Relaxed structures from a DFT study of the aqueous cleavage of the Si-N bond of Si(NH2)3-NHSiF3 (a cluster model of silicon nitride) by HF2⁻; 3 further explicit waters

They can include metastable forms and fragments. Learned potentials proposed many of the starting structures.

The reactants' complex (5 F, 14 H, 4 N, 3 O and 2 Si atoms, charge -1, singlet), relaxed in B3LYP-D4 in a continuum of water:
28
pbc="F F F"
N -0.253 -1.535 -1.674
Si -1.107 -1.098 -0.234
N -1.936 -2.256 0.722
N -2.23 0.112 -0.752
N 0.103 -0.5 0.859
Si 0.032 -0.494 2.52
F -1.296 0.149 3.134
F 0.113 -1.928 3.218
F 1.242 0.338 3.144
F 2.484 0.918 0.077
F 4.08 -0.397 1.166
O 1.364 0.751 -2.362
O -0.711 2.431 -1.45
O 0.891 2.998 0.799
H 0.466 -2.253 -1.572
H -0.819 -1.762 -2.493
H -1.438 -3.055 1.112
H -2.885 -2.524 0.467
H -2.662 -0.027 -1.667
H -2.958 0.376 -0.087
H 0.918 -0.004 0.464
H 3.383 0.18 0.69
H 0.807 -0.053 -2.207
H 1.878 0.83 -1.526
H -1.296 1.686 -1.158
H 0.036 1.954 -1.882
H 0.252 2.883 0.059
H 1.542 2.282 0.631

The products' complex (5 F, 14 H, 4 N, 3 O and 2 Si atoms, charge -1, singlet), relaxed in B3LYP-D4 in a continuum of water:
28
pbc="F F F"
N -0.953 -1.962 0.162
Si 0.112 -2.008 -1.198
N 1.516 -2.975 -1.225
N 0.556 -0.425 -1.556
N 0.344 1.452 1.33
Si 1.834 0.743 1.359
F 2.625 1.104 2.703
F 1.937 -0.856 1.341
F 2.75 1.248 0.154
F -0.847 -2.741 -2.305
F -1.014 1.963 -1.068
O -2.363 0.928 2.715
O 1.166 3.088 -1.961
O -2.7 0.301 0.056
H -1.538 -2.788 0.301
H -0.13 1.661 0.435
H 2.313 -2.711 -0.649
H 1.436 -3.989 -1.283
H -0.064 0.382 -1.438
H 1.334 -0.225 -2.178
H -0.338 1.317 2.08
H 1.871 2.605 -1.504
H -2.833 1.757 2.89
H -2.119 0.965 -0.403
H -0.531 -1.714 1.057
H 0.326 2.671 -1.626
H -2.151 -0.524 0.053
H -2.539 0.733 1.759

An intermediate (5 F, 14 H, 4 N, 3 O and 2 Si atoms, charge -1, singlet), relaxed in B3LYP-D4 in a continuum of water:
28
pbc="F F F"
N -1.357 -0.588 -2.81
Si -0.244 -0.097 -1.589
N 0.645 1.413 -1.614
N -1.712 0.797 -0.62
N 0.03 -1.139 -0.187
Si 1.203 -2.314 -0.125
F 1.137 -3.076 1.285
F 2.731 -1.85 -0.239
F 1.082 -3.505 -1.189
F 1.065 -0.937 -2.375
F -1.051 1.884 1.83
O -0.876 -0.518 2.686
O 1.94 -0.181 2.73
O 1.449 1.992 1.055
H -1.028 -1.024 -3.666
H -2.293 -0.208 -2.912
H 1.426 1.45 -2.268
H 0.115 2.28 -1.69
H -2.143 1.538 -1.182
H -2.465 0.138 -0.401
H -1.433 1.236 0.287
H -1.453 -0.659 3.45
H 0.518 2.024 1.406
H -1.003 0.443 2.417
H 1.891 0.571 2.095
H -0.477 -0.987 0.689
H 0.998 -0.429 2.836
H 1.303 1.749 0.104

An intermediate (5 F, 14 H, 4 N, 3 O and 2 Si atoms, charge -1, singlet), relaxed in B3LYP-D4 in a continuum of water:
28
pbc="F F F"
N -0.178 -1.488 0.798
Si 0.245 0.103 1.463
N 0.814 1.31 0.287
N 0.315 0.444 3.162
N -1.532 0.686 1.339
Si -2.653 0.487 0.153
F -3.205 -1.01 -0.028
F -2.2 0.856 -1.343
F -3.97 1.373 0.389
F 1.96 -0.464 1.548
F 0.262 1.942 -3.856
O 1.059 0.363 -2.221
O -0.344 -1.927 -1.913
O 3.249 -0.978 -0.8
H 0.539 -2.197 0.95
H -1.059 -1.865 1.147
H 0.228 2.14 0.219
H 1.781 1.607 0.42
H 1.099 0.116 3.719
H -0.53 0.531 3.718
H -1.748 1.45 1.982
H 0.592 1.267 -3.158
H 0.919 0.732 -1.274
H 0.513 -0.467 -2.242
H -0.336 -1.753 -0.919
H -1.277 -1.885 -2.172
H 2.638 -0.557 -1.434
H 2.82 -0.815 0.068
